Computed properties of PNBrCl (Cm)

This crystal was modelled from PNCl2 (Cmc21; itself a constructed crystal) by making a 1 + 1 superlattice of Cl and Br (001) planes (on the ordered crystal's own axes).

How was it computed?
The geometry is from HSE06+D3 (VASP, 520 eV cutoff) under symmetry constraints. Single-point runs followed with G0W0@HSE06 (VASP). Values from r2SCAN+D3(BJ) (VASP) follow a separate relaxation.

Computing times, on virtual CPUs of a shared Intel Xeon server
Method | k-points | One run
HSE06+D3 (VASP) | 3×3×3 | not given
r2SCAN+D3(BJ) (VASP) | 5×4×4 | not given
MS1 (VASP) | 5×4×4 | not given
GLLB-SC (GPAW) | 5×4×4 | 2.9 min on 2 CPUs
DD-r2SCANH (VASP) | 3×3×3 | not given
G0W0@HSE06 (VASP) | 3×2×2 | not given
evGW@r2SCAN (VASP) | 3×2×2 | not given
evGW+BSE (VASP) | 4×3×3 | not given
One run is the wall time to compute the 8-atom cell from scratch, at fixed geometry with those k-points, plus any analysis of its bands, orbitals and charges, which differs between methods. One run of DD-r2SCANH (VASP) leaves out the run for its permittivity. Semilocal runs correct the energies, forces and stresses of HSE06+D3 (VASP) for a coarse k-mesh, and a single run's time leaves them out. The time of a method with +BSE in its name includes its semilocal bands and screening, but not the run whose gap it borrows.

A machine-learned potential finds that this structure, once disturbed, distorts and gains at least 10 meV per atom. The G0W0@HSE06 gap is rough, as its basis and k-mesh aren't fully converged. The formation energy's elemental references include the Br2 molecule and orthorhombic P. HSE06+D3 (VASP): In tests on layered crystals, this functional mostly had a layer's own lattice within 1%, but put the layers 2 to 3% too far apart. The HSE06+D3 k-mesh is coarse, which can put its gap about 0.05 eV off.

Where are the atoms?
The crystal is monoclinic, Cm (No. 8), with a = 7.063 Å, b = 12.357 Å, c = 4.912 Å, β = 90.3°. Its sites are N 2a (0.934, 0, 0.687), 2a (0.073, 0, 0.188); P 2a (0.895, 0, 0.000), 2a (0.113, 0, 0.502); Br 4b (0.213, 0.3617, 0.085); Cl 4b (0.280, 0.1260, 0.584).

What does the calculation predict?
Method | Band gap (eV) | Formation energy (eV/atom) | Volume per atom (Å³) | Harmonic-mean electron mass (m_e)
HSE06+D3 | 5.27 | n/a | 26.79 | 2.616
G0W0@HSE06 | 7.12 | n/a | n/a | n/a
r2SCAN+D3(BJ) | 4.15 | −0.686 | 25.02 | n/a

In HSE06+D3 the gap is indirect; the valence edge is mainly Br p, N p and Cl p. evGW@r2SCAN tends to overestimate gaps. The self-consistent evGW@r2SCAN in the program VASP gives a band gap of 7.65 eV. Excitons were added by the Bethe-Salpeter equation (evGW+BSE, in VASP), on PBEsol bands moved rigidly to the gap of evGW@r2SCAN. In tests, such excitons' binding energies lay up to 35% above those of published calculations. The ions are held still. In a polar crystal their screening weakens the real binding, at times severalfold if it is well under 1 eV. The equation's k-mesh and limited bands can put its refractive index 5% off, or 10% near the absorption edge. Too narrow a borrowed gap puts the excitons too low by as much, and an index too high. In evGW+BSE, the lowest direct exciton's binding energy is 2.13 eV, the lowest bright exciton's energy is 5.99 eV and the mean refractive index at 589 nm is 1.71. The binding energy counts from the smallest direct gap, and that exciton is dark or weak.

What is known of its stability?
At 0 K, the machine-learned potential PET-MAD-S 1.6+D3(BJ) finds almost no stiffness against one strain.